Relaxed structures: BaSn0.75Ti0.25O3/LaLuO3 on Ba0.5Sr0.5ZrO3(001)

Each layer is strained to the substrate's lattice, and an alloy is one ordered cell. In a superlattice, the layers' middles were held while the interfaces relaxed.

Bulk BaSn0.75Ti0.25O3, strained in its (001) plane, started from a⁻a⁻c⁻ tilts (BaSn0.75Ti0.25O3), relaxed in r2SCAN:
{"group": "P4/mmm", "cell": {"a": 5.88, "c": 8.117}, "sites": [["Ba", "4i", 0, 0.5, 0.2536], ["O", "2g", 0, 0, 0.2508], ["O", "2h", 0.5, 0.5, 0.2576], ["O", "4j", 0.2502, 0.2502, 0], ["O", "4k", 0.2557, 0.2557, 0.5], ["Sn", "1a", 0, 0, 0], ["Sn", "1b", 0, 0, 0.5], ["Sn", "1c", 0.5, 0.5, 0], ["Ti", "1d", 0.5, 0.5, 0.5]]}

A superlattice of the two layers (11 Ba, 13 La, 13 Lu, 72 O, 8 Sn and 3 Ti atoms), relaxed in r2SCAN:
120
Lattice="5.88 0 0 0 5.88 0 0 -0.0002 49.6643" pbc="T T T"
O 4.171 1.171 0.111
O 4.703 4.186 0.096
O 0.219 0.024 1.988
Ba 5.848 2.898 2.107
Ba 2.962 5.844 2.119
O 2.806 2.942 2.158
O 4.404 1.484 4.004
O 4.401 4.383 4
Sn 0.008 5.863 4.042
O 1.529 1.479 4.123
Ti 2.877 2.916 4.055
O 1.498 4.352 4.12
O 2.976 2.937 6.045
Ba 5.856 2.933 6.069
Ba 2.951 5.869 6.072
O 5.859 5.877 6.078
Sn 0 0 8.117
O 1.471 1.471 8.117
O 4.409 1.471 8.117
Sn 2.94 2.94 8.117
O 1.471 4.408 8.117
O 4.409 4.409 8.118
O 0 0 10.153
Ba 2.94 0 10.176
Ba 0 2.94 10.176
O 2.94 2.94 10.208
Sn 0 0 12.176
O 1.504 1.504 12.176
O 4.376 1.504 12.176
Ti 2.94 2.94 12.176
O 1.504 4.376 12.176
O 4.376 4.376 12.176
O 2.94 2.94 14.144
O 0 0 14.199
Ba 2.94 0 14.176
Ba 0 2.94 14.176
O 1.46 1.471 16.224
Sn 2.929 2.943 16.238
O 1.465 4.41 16.2
Sn 5.879 5.876 16.238
O 4.408 1.471 16.279
O 4.409 4.405 16.265
Ba 2.922 0.019 18.281
Ba 0.016 2.941 18.28
O 2.834 2.953 18.319
O 0.077 5.837 18.29
O 4.367 1.511 20.151
O 4.319 4.394 20.238
Sn 5.872 0.02 20.318
Ti 3.019 2.993 20.316
O 1.515 1.424 20.456
O 1.528 4.423 20.476
O 3.143 2.748 22.189
O 5.44 0.003 22.288
La 2.982 0.206 22.269
Ba 0.027 3.01 22.304
O 1.96 4.875 23.911
O 1.112 1.86 24.235
Lu 2.913 2.955 24.445
Lu 0.089 5.859 24.455
O 4.094 1.137 24.731
O 4.743 4.105 24.924
La 3.063 5.647 26.445
O 0.709 0.225 26.543
La 5.862 2.681 26.488
O 2.289 3.274 26.526
O 4.137 1.189 28.009
O 4.735 4.115 28.07
Lu 0.009 0.003 28.627
Lu 2.975 2.961 28.625
O 1.196 1.777 29.161
O 1.769 4.704 29.207
La 2.858 0.265 30.734
O 3.656 2.659 30.731
La 0.101 3.207 30.717
O 5.177 5.609 30.734
O 1.16 1.784 32.299
O 1.78 4.724 32.299
Lu 0 0 32.839
Lu 2.94 2.94 32.839
O 4.1 1.156 33.378
O 4.72 4.096 33.378
O 0.698 0.279 34.942
La 5.803 2.678 34.942
O 2.242 3.219 34.942
La 3.017 5.618 34.942
O 4.1 1.156 36.505
O 4.72 4.096 36.505
Lu 0 0 37.045
Lu 2.94 2.94 37.045
O 1.16 1.784 37.585
O 1.78 4.724 37.585
La 2.863 0.261 39.148
O 3.638 2.661 39.148
La 0.077 3.201 39.148
O 5.182 5.601 39.148
O 1.162 1.786 40.708
O 1.771 4.727 40.707
Lu 5.879 0.009 41.245
Lu 2.934 2.95 41.246
O 4.111 1.181 41.805
O 4.699 4.124 41.815
O 0.707 0.298 43.343
O 2.222 3.236 43.339
La 5.783 2.687 43.359
La 3.022 5.631 43.357
O 4.096 1.164 44.927
O 4.737 4.091 44.968
Lu 0.028 0.011 45.429
Lu 2.9 2.953 45.43
O 1.122 1.825 45.994
O 1.829 4.784 45.967
O 3.534 2.703 47.509
O 5.281 5.69 47.534
La 2.88 0.267 47.58
La 5.861 3.173 47.578
O 1.189 1.63 49.191
O 1.596 4.672 49.187
Sn 5.815 0.011 49.569
Lu 2.96 2.97 49.627
